Relaxed structures: Fm-3m Au(100) on Fm-3m PrN(100)

8 cells of Au(100) on 5 of PrN(100), with [010] along [01-3]; the film is strained by +0.0% and +0.0% in the plane and −0.1% along its normal. The learned potential PET-MAD placed the film on the substrate, for up to three pairs of terminations. DFT then relaxed up to 6 Å on each side of the interface, with the rest of the substrate held and the rest of the film rigid, and the same atoms of each slab alone.

The interface (Au48N45Pr45), relaxed in r2SCAN+rVV10:
138
Lattice="3.6786 7.3572 0 -7.3572 3.6786 0 0 0 48" pbc="T T F"
Pr 0.002 0.002 7.065
Pr -3.677 3.68 7.065
Pr 0.002 3.68 7.065
Pr -3.677 7.359 7.065
Pr 0.002 7.359 7.065
N -1.843 1.831 7.174
N -5.522 5.51 7.174
N -1.843 5.51 7.174
N 1.835 5.51 7.174
N -1.843 9.188 7.174
N -0.002 0.002 9.54
N -3.681 3.681 9.54
N -0.002 3.681 9.54
N -3.681 7.36 9.54
N -0.002 7.36 9.54
Pr -1.838 1.839 9.631
Pr -5.516 5.518 9.631
Pr -1.838 5.518 9.631
Pr 1.841 5.518 9.631
Pr -1.838 9.196 9.631
Pr 0 0 12.264
N -1.839 1.839 12.264
Pr -3.679 3.679 12.264
Pr 0 3.679 12.264
N -5.518 5.518 12.264
N -1.839 5.518 12.264
N 1.839 5.518 12.264
Pr -3.679 7.357 12.264
Pr 0 7.357 12.264
N -1.839 9.197 12.264
N 0 0 14.865
Pr -1.839 1.839 14.865
N -3.679 3.679 14.865
N 0 3.679 14.865
Pr -5.518 5.518 14.865
Pr -1.839 5.518 14.865
Pr 1.839 5.518 14.865
N -3.679 7.357 14.865
N 0 7.357 14.865
Pr -1.839 9.197 14.865
Pr 0 0 17.466
N -1.839 1.839 17.466
Pr -3.679 3.679 17.466
Pr 0 3.679 17.466
N -5.518 5.518 17.466
N -1.839 5.518 17.466
N 1.839 5.518 17.466
Pr -3.679 7.357 17.466
Pr 0 7.357 17.466
N -1.839 9.197 17.466
N 0 0 20.067
Pr -1.839 1.839 20.067
N -3.679 3.679 20.067
N 0 3.679 20.067
Pr -5.518 5.518 20.067
Pr -1.839 5.518 20.067
Pr 1.839 5.518 20.067
N -3.679 7.357 20.067
N 0 7.357 20.067
Pr -1.839 9.197 20.067
Pr 0 0 22.669
N -1.839 1.839 22.669
Pr -3.679 3.679 22.669
Pr 0 3.679 22.669
N -5.518 5.518 22.669
N -1.839 5.518 22.669
N 1.839 5.518 22.669
Pr -3.679 7.357 22.669
Pr 0 7.357 22.669
N -1.839 9.197 22.669
Pr -1.842 1.849 25.273
N -3.667 3.677 25.298
N -0.011 3.683 25.297
Pr -5.517 5.517 25.251
Pr -1.837 5.511 25.276
Pr 1.848 5.521 25.274
N -3.673 7.369 25.297
N -0.001 7.359 25.296
Pr -1.848 9.195 25.275
N -3.679 11.024 25.297
N -5.516 5.522 27.629
N -1.858 1.864 27.705
N -1.822 5.503 27.717
N 1.861 5.539 27.704
N -1.857 9.182 27.719
Pr -0.003 7.364 27.826
Pr 0.024 3.634 27.87
Pr -7.31 3.697 27.873
Pr -3.697 3.724 27.878
Pr -3.722 7.333 27.876
Au -1.78 1.695 29.88
Au 1.667 5.494 29.878
Au -1.851 5.678 29.91
Au -1.702 9.25 29.912
Au 0.281 3.149 30.989
Au -6.759 4.027 30.977
Au -3.975 4.314 30.96
Au -4.237 7.131 30.975
Au 0.016 7.369 31.085
Au -1.509 1.022 32.539
Au -0.86 9.561 32.549
Au 1.03 5.223 32.562
Au -2.163 6.487 32.577
Au -1.834 3.761 32.687
Au -3.591 9.255 32.689
Au -5.486 5.593 32.954
Au -0.013 2.822 34.709
Au -6.368 3.709 34.717
Au -3.588 4.709 34.72
Au -0.754 5.57 34.744
Au 1.926 6.627 34.743
Au -4.576 7.49 34.713
Au -2.809 1.952 34.766
Au -1.812 8.251 34.765
Au -0.871 1.002 36.796
Au -4.55 2.841 36.796
Au -1.791 3.761 36.796
Au 0.968 4.681 36.796
Au -5.47 5.6 36.796
Au -2.711 6.52 36.796
Au 0.048 7.439 36.796
Au -3.63 9.279 36.796
Au -2.716 1.912 38.862
Au 0.043 2.832 38.862
Au -6.395 3.752 38.862
Au -3.636 4.671 38.862
Au -0.877 5.591 38.862
Au 1.882 6.511 38.862
Au -4.556 7.43 38.862
Au -1.797 8.35 38.862
Au -0.876 0.994 40.898
Au -4.555 2.833 40.898
Au -1.796 3.753 40.898
Au 0.963 4.673 40.898
Au -5.475 5.592 40.898
Au -2.716 6.512 40.898
Au 0.043 7.431 40.898
Au -3.635 9.271 40.898

The strained slab of Fm-3m Au(100) alone (Au48), relaxed in r2SCAN+rVV10:
48
Lattice="3.6786 7.3572 0 -7.3572 3.6786 0 0 0 24" pbc="T T F"
Au -2.697 1.928 6.924
Au 0.062 2.846 6.924
Au -6.376 3.767 6.924
Au -3.616 4.686 6.924
Au -0.859 5.605 6.924
Au 1.902 6.525 6.924
Au -4.536 7.444 6.924
Au -1.778 8.364 6.924
Au -0.86 1.006 8.956
Au -4.538 2.846 8.955
Au -1.779 3.765 8.957
Au 0.98 4.685 8.954
Au -5.458 5.605 8.956
Au -2.699 6.524 8.957
Au 0.06 7.444 8.954
Au -3.618 9.284 8.956
Au -2.701 1.925 10.995
Au 0.058 2.846 10.995
Au -6.381 3.765 10.995
Au -3.622 4.684 10.995
Au -0.862 5.605 10.995
Au 1.896 6.524 10.994
Au -4.541 7.444 10.995
Au -1.781 8.364 10.995
Au -0.865 1.004 13.031
Au -4.543 2.843 13.031
Au -1.785 3.763 13.031
Au 0.974 4.683 13.031
Au -5.463 5.602 13.031
Au -2.704 6.522 13.031
Au 0.055 7.441 13.031
Au -3.624 9.281 13.031
Au -2.71 1.914 15.098
Au 0.049 2.834 15.098
Au -6.388 3.754 15.098
Au -3.629 4.673 15.098
Au -0.87 5.593 15.098
Au 1.889 6.513 15.098
Au -4.549 7.432 15.098
Au -1.79 8.352 15.098
Au -0.87 0.996 17.133
Au -4.548 2.835 17.133
Au -1.789 3.755 17.133
Au 0.97 4.675 17.133
Au -5.468 5.594 17.133
Au -2.709 6.514 17.133
Au 0.05 7.434 17.133
Au -3.629 9.273 17.133
